Relaxed structures from a DFT study of these cases:
- W on Ga's site with added H near the interface of amorphous HfO2 on amorphous InGa3Zn2O8
- W on Ga's site near the interface of amorphous HfO2 on amorphous InGa3Zn2O8

They can include metastable forms and reference structures, such as a clean host or a free molecule. Learned potentials proposed many of the starting structures, and made any amorphous part.

A periodic cell (Ga29HHf40In10O160WZn20, charge +4), relaxed in r2SCAN:
261
Lattice="11 0 0 0 11 0 0 0 25.96" pbc="T T T"
Ga 0.907 4.827 0.201
O 0.651 1.287 0.31
Ga 1.857 9.298 0.488
O 4.319 10.937 0.642
O 4.567 5.707 0.708
O 0.635 7.954 0.802
Zn 4.802 1.84 0.945
O 3.488 8.408 0.89
In 9.764 2.39 1.039
O 10.31 5.78 0.954
O 7.726 9.907 1.346
Zn 7.308 0.792 1.736
O 1.876 5.45 1.701
O 7.229 5.811 1.716
Zn 7.124 7.903 1.748
In 9.818 9.763 1.815
O 1.049 10.296 1.865
Zn 5.772 4.502 2.037
Ga 1.425 1.238 2.06
O 3.183 1.961 2.13
O 6.234 2.536 2.135
Ga 4.557 9.696 2.051
O 0.636 2.978 2.341
Ga 0.543 6.713 2.284
O 9.089 7.722 2.292
O 9.379 0.8 2.425
In 3.509 6.698 2.41
O 8.918 3.632 2.514
Ga 8.951 5.503 2.496
Zn 2.682 3.773 2.66
O 5.278 7.989 2.817
O 5.804 10.965 2.984
O 1.737 7.78 3.199
O 4.314 4.804 3.337
O 3.385 10.081 3.424
Zn 4.089 0.939 3.607
Zn 7.587 2.777 3.579
O 10.627 5.71 3.56
Ga 1.558 9.608 3.63
Ga 0.253 3.996 3.867
O 1.185 0.646 3.979
O 10.328 9.54 4.018
O 8.223 5.922 4.293
In 10.089 0.73 4.417
In 9.041 7.852 4.42
Ga 6.744 10.527 4.475
O 1.983 4.194 4.56
Ga 5.489 7.721 4.652
O 7.104 8.76 4.717
O 3.559 6.81 4.814
O 8.026 0.847 4.91
O 10.295 2.846 4.951
O 6.692 3.381 5.123
Ga 3.582 4.944 5.109
O 3.718 1.73 5.264
Ga 7.257 5.037 5.53
O 1.729 9.359 5.545
O 5.903 6.253 5.673
In 1.958 0.888 5.93
O 5.896 0.122 6.019
Ga 2.811 7.979 5.99
Zn 5.131 2.654 6.07
O 4.616 8.58 6.339
O 10.754 0.191 6.446
O 9.771 7.737 6.391
Zn 10.986 9.227 6.378
Ga 7.469 1.037 6.719
Ga 10.607 3.11 6.715
O 4.176 4.301 6.786
O 10.762 4.9 7.079
Ga 4.747 10.264 7.117
O 1.189 2.356 7.238
O 8.023 5.054 7.274
Ga 9.429 6.228 7.33
Zn 5.71 7.138 7.32
O 9.166 2.168 7.5
O 3.049 10.855 7.479
O 6.355 2.237 7.614
O 2.171 7.273 7.578
O 8.214 10.636 7.772
Ga 9.898 0.411 8.094
Zn 1.13 5.666 8.054
O 7.178 7.597 8.398
O 0.404 9.649 8.454
Ga 4.639 4.382 8.602
In 7.888 3.394 8.688
O 5.623 10.313 8.749
Zn 2.152 2.38 8.802
O 4.686 6.304 8.802
Ga 7.337 9.362 8.909
Ga 2.158 10.125 8.934
O 10.249 6.636 9.016
Zn 5.52 1.313 9.232
Ga 3.098 7.157 9.219
O 4.001 2.769 9.27
Ga 10.521 8.442 9.511
O 6.253 4.417 9.69
O 2.196 5.596 9.655
O 3.376 8.912 9.697
O 9.905 0.801 9.892
O 2.111 0.591 9.998
O 8.925 9.122 9.992
O 7.279 1.772 10.051
In 6.42 6.563 10.183
O 1.289 2.952 10.49
O 9.031 3.988 10.456
Ga 9.641 5.725 10.575
O 6.429 8.888 10.713
O 0.86 8.107 10.783
Ga 4.772 9.823 10.775
Zn 0.491 1.144 10.877
Ga 8.433 0.714 11.038
O 4.901 0.67 11.052
Ga 1.671 4.605 11.167
O 8.275 6.736 11.171
In 3.302 1.963 11.341
Zn 6.685 3.146 11.366
O 0.091 5.474 11.667
Ga 8.07 8.586 11.728
O 5.085 6.581 11.79
O 3.295 4.035 11.864
O 8.544 10.329 12.235
In 9.642 3.211 12.386
O 4.121 9.296 12.444
O 0.869 10.13 12.415
O 7.907 1.879 12.538
O 10.67 1.448 12.607
Ga 4.595 5.05 12.61
W 1.155 8.255 12.592
H 1.538 10.877 12.67
O 2.218 6.759 12.845
O 5.963 3.851 12.948
O 2.453 1.008 13.029
Zn 5.525 8.034 13.106
O 10.617 7.663 13.232
O 0.872 3.763 13.354
O 7.43 8.045 13.366
Zn 9.943 10.81 13.475
O 9.27 4.708 13.697
Hf 0.153 5.576 13.833
Zn 3.551 10.415 13.828
Hf 6.908 1.205 14.26
Hf 1.131 1.995 14.272
O 1.92 8.727 14.326
O 4.326 5.378 14.448
Zn 8.154 6.874 14.663
O 8.443 0.108 14.91
O 5.106 2.067 14.948
Hf 3.176 7.067 14.878
O 4.891 8.089 14.978
O 0.274 0.095 15.098
O 10.256 2.483 15.178
Hf 5.76 4.038 15.156
O 5.835 10.671 15.212
O 7.567 2.769 15.26
O 1.577 5.804 15.257
O 7.238 5.382 15.6
O 10.058 5.964 15.592
O 2.971 10.767 15.586
O 2.233 2.634 15.731
Hf 9.097 4.136 15.823
Hf 9.66 0.881 16.224
O 7.908 7.991 16.23
Hf 1.311 9.651 16.334
Hf 6.152 8.98 16.44
Hf 4.497 0.784 16.459
O 2.571 7.791 16.682
O 10.903 8.135 16.736
O 0.008 4.05 17.07
O 5.391 4.123 17.092
Hf 0.664 6.268 17.064
O 10.338 10.437 17.495
Hf 1.864 3.179 17.563
O 5.432 7.397 17.601
O 6.048 1.33 17.67
O 8.406 4.402 17.665
O 4.819 9.977 17.704
Hf 6.802 5.807 17.826
Hf 9.111 8.571 17.805
O 9.357 1.873 17.929
O 7.52 9.892 17.892
O 3.528 1.961 17.996
O 2.238 5.126 17.984
O 2.171 10.129 18.002
O 0.96 1.672 18.544
Hf 3.608 8.238 18.482
O 8.217 6.96 18.717
Hf 5.37 2.966 18.848
Hf 9.989 3.709 18.902
O 10.721 5.845 18.863
O 1.633 7.672 19.081
Hf 6.568 0.141 19.344
Hf 10.207 0.486 19.3
O 6.068 4.926 19.431
Hf 2.759 0.508 19.456
O 10.113 8.553 19.591
O 3.819 6.603 19.722
O 7.013 2.223 19.846
Hf 1.79 5.774 19.948
O 4.737 1.017 20.034
O 0.863 3.893 20.061
O 3.404 9.551 20.114
O 8.834 4.6 20.229
O 8.475 10.916 20.195
O 0.848 10.849 20.303
O 4.241 3.51 20.437
O 9.924 2.179 20.463
Hf 9.463 6.551 20.466
Hf 0.913 8.836 20.645
O 6.237 9.83 20.953
O 2.433 1.705 21.126
Hf 4.754 5.397 21.196
O 0.399 6.808 21.294
Hf 7.686 3.332 21.393
O 8.098 7.731 21.35
Hf 0.625 2.398 21.527
O 2.66 5.596 21.749
Hf 4.453 9.084 21.886
Hf 8.177 9.673 21.865
Hf 4.282 2.074 22.039
O 6.65 4.939 21.995
O 5.357 7.224 22.039
O 10.33 9.49 21.998
O 2.344 8.438 22.13
O 9.145 5.683 22.435
O 4.269 0.005 22.515
O 6.291 2.175 22.523
O 4.284 4.018 22.904
O 8.762 2.837 23.006
Hf 7.285 6.695 22.964
O 0.525 3.569 23.085
Hf 1.676 6.77 23.114
O 0.481 0.985 23.179
O 7.287 8.722 23.526
O 8.746 10.791 23.541
Hf 10.75 10.195 23.809
Hf 9.666 4.443 23.942
O 3.217 1.745 24.02
O 0.367 8.212 23.981
O 4.328 8.942 24.009
Hf 7.156 2.182 24.439
O 3.152 6.364 24.402
O 0.357 5.797 24.53
O 5.854 5.962 24.462
Hf 3.96 10.878 24.546
Hf 1.304 2.207 24.636
O 6.101 0.307 24.68
O 8.562 6.471 24.718
Hf 4.183 4.475 24.811
O 1.939 10.274 24.905
O 8.089 3.878 25.159
Hf 7.546 9.98 25.182
Hf 4.691 7.457 25.332
O 5.466 2.992 25.406
Hf 10.237 7.355 25.416
O 10.728 3.475 25.502
O 2.37 3.825 25.476
O 9.668 9.405 25.544
Zn 7.224 5.455 25.812
O 8.233 1.202 25.895
O 6.338 8.377 25.955

A periodic cell (Ga29HHf40In10O160WZn20), relaxed in r2SCAN:
261
Lattice="11 0 0 0 11 0 0 0 25.96" pbc="T T T"
Ga 0.859 4.841 0.207
O 0.632 1.322 0.346
Ga 1.821 9.336 0.536
O 4.26 10.979 0.641
O 4.52 5.729 0.706
O 0.603 7.98 0.765
O 10.265 5.813 0.95
O 3.463 8.447 0.898
Zn 4.768 1.877 0.987
In 9.733 2.432 1.083
O 7.685 9.961 1.324
Zn 7.283 0.854 1.718
O 1.835 5.489 1.687
O 7.182 5.859 1.704
Zn 7.089 7.964 1.793
In 9.776 9.824 1.837
O 1.02 10.34 1.903
Ga 1.395 1.277 2.108
O 6.232 2.597 2.12
Zn 5.742 4.551 2.107
Ga 4.494 9.755 2.079
O 3.148 2.009 2.151
Ga 0.51 6.765 2.269
O 9.064 7.783 2.299
O 0.585 3.025 2.357
O 9.338 0.861 2.462
O 8.888 3.707 2.539
Ga 8.898 5.587 2.521
In 3.468 6.746 2.465
Zn 2.639 3.816 2.694
O 5.236 8.057 2.837
O 5.751 0.033 2.952
O 1.704 7.852 3.149
O 4.253 4.865 3.354
O 3.327 10.146 3.455
Zn 7.578 2.808 3.627
O 10.591 5.786 3.558
Zn 4.048 0.985 3.682
Ga 1.486 9.657 3.721
Ga 0.173 4.054 3.874
O 1.167 0.743 4.032
O 10.318 9.634 3.983
O 8.169 6.045 4.265
Ga 6.742 10.618 4.428
In 10.082 0.788 4.511
In 9.089 7.927 4.483
O 1.905 4.25 4.555
Ga 5.478 7.848 4.687
O 7.121 8.858 4.658
O 3.469 6.853 4.837
O 7.998 0.97 4.889
O 10.239 2.962 5.025
O 6.619 3.533 5.079
O 3.688 1.97 5.225
Ga 3.493 5.003 5.152
Ga 7.233 5.162 5.535
O 1.621 9.309 5.588
O 5.88 6.385 5.687
O 5.843 0.21 5.93
In 1.91 1.248 5.986
Zn 5.089 2.853 6.133
Ga 2.773 8.009 6.063
O 4.59 8.651 6.316
O 9.743 7.889 6.463
O 10.826 0.327 6.572
Ga 7.411 1.08 6.715
Zn 0.007 9.324 6.674
Ga 10.471 3.392 6.796
O 4.088 4.459 6.838
Ga 4.716 10.349 7.07
O 1.119 2.707 7.279
O 10.497 5.148 7.314
O 7.899 5.196 7.285
O 3.02 0.012 7.394
Zn 5.698 7.187 7.386
O 6.303 2.289 7.57
O 9.105 2.33 7.557
Ga 9.119 6.605 7.626
O 2.108 7.396 7.678
O 8.282 10.741 7.727
Zn 1.028 5.832 8.062
Ga 9.865 0.659 8.181
O 7.401 7.634 8.273
O 5.741 10.387 8.592
In 7.713 3.563 8.654
Ga 4.267 4.539 8.742
O 0.407 9.724 8.693
Ga 7.357 9.428 8.827
O 4.631 6.533 8.866
Ga 2.205 10.254 8.871
Zn 1.815 2.43 8.982
Zn 5.496 1.391 9.182
O 3.801 2.746 9.201
O 10.235 6.962 9.254
Ga 2.985 7.297 9.362
O 2.382 5.388 9.468
O 3.511 9.105 9.5
O 6.039 4.5 9.66
Ga 10.449 8.739 9.944
O 2.042 0.654 10.047
O 9.876 0.957 10.043
O 7.209 1.929 10.042
O 8.742 9.465 10.145
In 6.385 6.549 10.196
O 8.886 4.141 10.496
O 0.92 3.022 10.619
O 6.334 8.737 10.562
Ga 9.625 5.84 10.675
Ga 4.784 9.763 10.749
O 1.694 7.769 10.789
O 4.952 0.576 10.904
Ga 8.254 0.754 11.008
Zn 0.459 0.376 11.053
Ga 1.742 4.597 11.085
In 3.435 1.904 11.244
O 8.231 6.868 11.203
Zn 7.121 3.364 11.455
O 0.156 5.44 11.648
O 3.396 3.989 11.664
O 10.911 9.445 11.714
Ga 7.868 8.719 11.763
O 5.097 6.578 11.854
In 10.163 3.019 11.963
O 7.669 10.562 12.319
O 4.253 9.156 12.424
O 8.264 1.993 12.492
Ga 4.603 5.003 12.528
W 1.406 8.159 12.547
H 1.909 9.789 12.469
O 10.973 1.165 12.762
O 6.094 3.979 12.876
O 2.918 1.016 13.036
O 2.318 6.482 13.015
Zn 5.6 7.937 13.193
O 1.266 3.656 13.312
O 10.874 7.511 13.291
Zn 10.29 10.389 13.435
O 7.522 8.064 13.466
O 9.736 4.215 13.688
Zn 3.562 10.29 13.72
Hf 0.358 5.45 13.81
Hf 7.355 0.767 14.103
Hf 1.476 1.872 14.104
O 2.115 8.543 14.346
O 4.363 5.19 14.425
O 5.661 1.993 14.724
Zn 8.371 6.844 14.677
O 8.897 10.656 14.764
Hf 3.254 6.85 14.921
Hf 5.882 3.992 14.968
O 4.952 7.918 15.032
O 0.556 10.88 15.066
O 8.372 2.13 15.323
O 7.504 5.078 15.29
O 6.061 10.586 15.273
O 1.684 5.552 15.404
O 10.123 5.931 15.469
O 2.873 2.349 15.553
O 0.124 2.365 15.622
O 3.297 10.54 15.598
Hf 9.296 3.972 15.752
Hf 9.891 0.847 16.107
Hf 4.555 1.009 16.15
Hf 1.494 9.495 16.248
O 7.815 7.688 16.351
Hf 6.141 8.885 16.503
O 2.62 7.631 16.727
O 10.948 8.091 16.713
O 5.556 4.01 16.965
O 10.979 4.165 17.097
Hf 0.696 6.223 17.085
Hf 1.799 3.045 17.165
O 10.242 10.39 17.486
O 5.931 1.236 17.608
O 8.46 4.371 17.573
O 5.395 7.213 17.597
Hf 6.867 5.729 17.803
Hf 9.139 8.499 17.774
O 7.555 9.79 17.841
O 9.465 1.852 17.87
O 3.51 1.982 17.929
O 2.208 10.096 17.944
O 2.201 4.865 18.042
O 4.978 9.736 18.005
O 1.023 1.75 18.464
Hf 3.647 8.127 18.514
Hf 5.312 2.918 18.773
O 8.22 6.902 18.773
Hf 10.001 3.684 18.895
O 10.727 5.821 18.892
O 1.626 7.571 19.058
Hf 10.075 0.436 19.247
Hf 6.412 10.987 19.241
Hf 2.69 0.547 19.346
O 6.051 4.871 19.378
O 10.117 8.505 19.559
O 3.798 6.505 19.731
O 6.929 2.151 19.776
Hf 1.753 5.665 19.948
O 4.644 0.956 19.998
O 3.247 9.48 20.146
O 8.366 10.837 20.128
O 8.787 4.556 20.201
O 0.779 10.845 20.19
O 0.686 3.918 20.268
O 9.847 2.112 20.441
O 4.246 3.467 20.431
Hf 9.455 6.517 20.469
Hf 0.95 8.822 20.581
O 6.155 9.778 20.951
O 2.36 1.688 21.104
Hf 4.727 5.345 21.201
Hf 7.619 3.268 21.314
O 0.392 6.813 21.289
O 8.08 7.716 21.348
Hf 0.535 2.325 21.537
O 2.625 5.566 21.762
Hf 8.117 9.656 21.832
Hf 4.377 9.067 21.892
O 10.295 9.51 21.945
Hf 4.216 2.038 22.008
O 6.633 4.91 21.966
O 5.308 7.199 22.023
O 2.285 8.437 22.176
O 9.124 5.68 22.427
O 6.234 2.141 22.49
O 4.213 10.988 22.515
O 4.249 3.99 22.905
Hf 7.241 6.683 22.949
O 8.703 2.825 22.954
O 0.458 3.511 23.113
Hf 1.622 6.756 23.104
O 0.434 0.952 23.21
O 7.229 8.71 23.507
O 8.688 10.773 23.507
Hf 10.687 10.164 23.776
Hf 9.627 4.416 23.909
O 3.156 1.729 24.007
O 0.287 8.192 23.951
O 4.291 8.94 24.019
Hf 7.1 2.186 24.412
O 3.116 6.373 24.395
O 0.307 5.79 24.522
O 5.809 5.963 24.452
Hf 3.904 10.874 24.557
O 6.059 0.304 24.671
Hf 1.258 2.204 24.652
O 8.508 6.488 24.7
Hf 4.144 4.485 24.808
O 1.897 10.267 24.919
O 8.018 3.902 25.093
Hf 7.499 9.975 25.167
O 5.414 2.987 25.386
Hf 10.182 7.36 25.415
Hf 4.65 7.459 25.361
O 10.668 3.492 25.516
O 2.323 3.835 25.463
O 9.611 9.409 25.525
Zn 7.185 5.471 25.814
O 8.207 1.244 25.865
O 6.315 8.373 25.954

A periodic cell (Ga29HHf40In10O160WZn20, charge +3, net moment 1 μB), relaxed in r2SCAN:
261
Lattice="11 0 0 0 11 0 0 0 25.96" pbc="T T T"
Ga 0.919 4.829 0.194
O 0.663 1.289 0.314
Ga 1.867 9.305 0.491
O 4.327 10.942 0.634
O 4.575 5.71 0.698
O 0.657 7.947 0.779
Zn 4.808 1.845 0.947
O 10.316 5.784 0.944
O 3.5 8.414 0.88
In 9.774 2.394 1.041
O 7.729 9.917 1.334
Zn 7.313 0.801 1.725
O 1.882 5.456 1.692
O 7.235 5.82 1.703
Zn 7.135 7.913 1.75
In 9.821 9.78 1.814
O 1.052 10.301 1.865
Zn 5.78 4.51 2.042
Ga 4.56 9.705 2.049
Ga 1.43 1.243 2.068
O 3.19 1.965 2.131
O 6.25 2.545 2.116
O 0.64 2.985 2.339
Ga 0.545 6.721 2.274
O 9.109 7.738 2.279
O 9.379 0.814 2.432
In 3.51 6.709 2.406
O 8.924 3.643 2.506
Ga 8.955 5.513 2.489
Zn 2.685 3.779 2.656
O 5.285 8.003 2.803
O 5.805 10.977 2.979
O 1.733 7.794 3.185
O 4.313 4.817 3.326
O 3.38 10.082 3.417
Zn 4.084 0.936 3.617
Zn 7.603 2.772 3.575
O 10.631 5.718 3.552
Ga 1.546 9.618 3.644
Ga 0.249 4.002 3.865
O 1.192 0.664 3.987
O 10.341 9.562 4.004
O 8.217 5.95 4.262
In 10.1 0.733 4.436
In 9.07 7.864 4.42
O 1.982 4.201 4.549
Ga 6.761 10.538 4.462
Ga 5.493 7.749 4.642
O 7.122 8.771 4.688
O 3.552 6.829 4.791
O 8.036 0.861 4.913
O 10.291 2.856 4.952
O 6.673 3.41 5.082
Ga 3.575 4.967 5.101
O 3.731 1.728 5.272
Ga 7.247 5.062 5.492
O 1.717 9.364 5.551
O 5.896 6.278 5.654
O 5.924 0.101 6.02
In 1.949 0.953 5.952
Ga 2.808 7.988 5.981
Zn 5.123 2.701 6.063
O 4.616 8.588 6.334
O 9.762 7.775 6.402
Zn -0.001 9.245 6.448
O 10.779 0.217 6.495
Ga 7.476 1.032 6.728
Ga 10.57 3.158 6.72
O 4.157 4.336 6.778
O 10.674 4.952 7.071
Ga 4.744 10.277 7.102
O 1.181 2.447 7.24
O 7.97 5.088 7.244
Zn 5.747 7.153 7.315
Ga 9.341 6.307 7.385
O 9.15 2.188 7.515
O 3.052 10.877 7.484
O 6.335 2.239 7.575
O 2.134 7.284 7.559
O 8.247 10.654 7.807
Zn 1.101 5.657 7.998
Ga 9.911 0.472 8.15
O 7.276 7.585 8.352
O 0.408 9.632 8.507
In 7.822 3.451 8.633
Ga 4.542 4.417 8.616
O 5.65 10.308 8.736
O 4.673 6.365 8.788
Zn 2.034 2.36 8.872
Ga 7.414 9.342 8.899
Ga 2.164 10.126 8.924
O 10.225 6.65 9.058
Zn 5.483 1.389 9.217
O 3.933 2.763 9.248
Ga 3.054 7.16 9.192
O 2.21 5.537 9.586
Ga 10.562 8.428 9.593
O 6.181 4.466 9.674
O 3.378 8.91 9.7
O 2.093 0.552 10.034
O 9.9 0.837 9.967
O 7.213 1.875 10.017
O 8.972 9.147 10.091
In 6.381 6.579 10.177
O 8.897 4.026 10.474
O 1.236 2.895 10.581
Ga 9.582 5.739 10.602
O 6.425 8.812 10.649
Ga 4.864 9.859 10.57
O 0.934 7.998 10.829
O 4.909 0.642 11.029
Ga 8.332 0.82 10.998
Zn 0.523 0.943 11.036
Ga 1.678 4.589 11.127
O 8.215 6.75 11.194
In 3.325 1.968 11.335
Zn 6.858 3.352 11.366
O 0.04 5.33 11.658
Ga 8.035 8.631 11.732
O 3.329 4.064 11.794
O 5.037 6.657 11.852
H 3.743 8.447 12.125
O 8.12 10.471 12.228
In 9.808 3.236 12.29
O 4.195 9.276 12.354
O 7.978 2.006 12.511
O 0.212 9.907 12.474
Ga 4.582 5.064 12.611
O 10.684 1.422 12.691
W 0.855 8.249 12.66
O 6.012 3.956 12.941
O 2.535 1.038 13.022
O 2.042 6.673 12.96
O 10.422 7.441 13.301
Zn 5.716 7.879 13.252
O 0.974 3.689 13.375
O 7.579 8.076 13.432
Zn 9.727 10.838 13.358
O 9.361 4.638 13.717
Zn 3.269 10.383 13.72
Hf 0.271 5.472 13.867
Hf 6.961 1.163 14.181
O 1.923 8.78 14.18
Hf 1.184 1.891 14.269
O 4.336 5.368 14.459
Zn 8.375 6.857 14.695
Hf 3.144 7.013 14.832
O 8.51 0.079 14.882
O 5.166 2.039 14.86
O 4.862 8.084 14.952
Hf 5.824 4.018 15.113
O 0.374 0.116 15.223
O 10.317 2.463 15.219
O 7.604 2.719 15.231
O 5.918 10.663 15.231
O 1.647 5.713 15.352
O 7.288 5.362 15.564
O 10.119 5.925 15.615
O 3.038 10.67 15.592
O 2.322 2.553 15.722
Hf 9.135 4.088 15.797
Hf 9.716 0.858 16.22
O 7.906 7.935 16.254
Hf 4.529 0.785 16.382
Hf 6.158 8.961 16.438
Hf 1.327 9.644 16.37
O 2.57 7.803 16.633
O 10.905 8.122 16.725
O 0.049 4.03 17.086
O 5.433 4.09 17.056
Hf 0.69 6.262 17.096
Hf 1.9 3.155 17.521
O 10.331 10.407 17.533
O 8.438 4.386 17.65
O 5.429 7.366 17.58
O 6.05 1.307 17.654
O 4.832 9.952 17.704
Hf 6.836 5.788 17.787
Hf 9.117 8.553 17.811
O 9.392 1.855 17.93
O 7.518 9.86 17.885
O 3.557 1.937 17.99
O 2.271 5.088 18.017
O 2.17 10.115 18.028
Hf 3.625 8.22 18.461
O 0.994 1.68 18.559
O 8.23 6.937 18.725
Hf 5.386 2.954 18.821
Hf 10.013 3.694 18.896
O 10.737 5.822 18.871
O 1.642 7.638 19.047
Hf 6.566 0.122 19.322
Hf 10.216 0.481 19.308
O 6.077 4.919 19.397
Hf 2.78 0.511 19.451
O 10.132 8.516 19.591
O 3.838 6.606 19.727
O 7.024 2.206 19.827
O 4.752 1.001 20.037
Hf 1.808 5.75 19.957
O 0.851 3.9 20.116
O 3.415 9.528 20.104
O 8.843 4.584 20.22
O 8.481 10.893 20.175
O 0.863 10.841 20.305
O 4.265 3.498 20.425
O 9.925 2.168 20.475
Hf 9.479 6.532 20.464
Hf 0.935 8.823 20.622
O 6.247 9.814 20.944
O 2.447 1.699 21.127
Hf 4.781 5.387 21.174
O 0.421 6.801 21.29
O 8.113 7.719 21.345
Hf 7.707 3.309 21.376
Hf 0.634 2.387 21.53
O 2.687 5.59 21.753
Hf 4.465 9.071 21.875
Hf 8.187 9.66 21.852
Hf 4.299 2.066 22.029
O 6.674 4.926 21.974
O 5.375 7.212 22.033
O 10.344 9.485 21.98
O 2.353 8.434 22.122
O 9.165 5.674 22.43
O 6.309 2.16 22.512
O 4.279 10.994 22.507
O 4.307 4.008 22.894
O 8.774 2.831 23.003
Hf 7.297 6.684 22.955
O 0.537 3.556 23.093
Hf 1.689 6.767 23.108
O 0.491 0.976 23.184
O 7.299 8.712 23.515
O 8.756 10.781 23.525
Hf 10.758 10.186 23.795
Hf 9.679 4.436 23.939
O 3.229 1.738 24.014
O 0.373 8.207 23.968
O 4.339 8.934 24.002
Hf 7.166 2.179 24.432
O 3.166 6.361 24.395
O 0.369 5.795 24.523
O 5.866 5.955 24.452
Hf 3.969 10.87 24.539
Hf 1.318 2.201 24.638
O 6.112 0.301 24.671
O 8.574 6.465 24.707
Hf 4.197 4.473 24.799
O 1.949 10.272 24.901
O 8.098 3.876 25.151
Hf 7.556 9.975 25.171
Hf 4.704 7.453 25.331
O 5.475 2.987 25.395
Hf 10.246 7.356 25.41
O 10.74 3.475 25.502
O 2.383 3.823 25.469
O 9.677 9.404 25.536
Zn 7.234 5.455 25.805
O 8.25 1.201 25.881
O 6.357 8.369 25.942
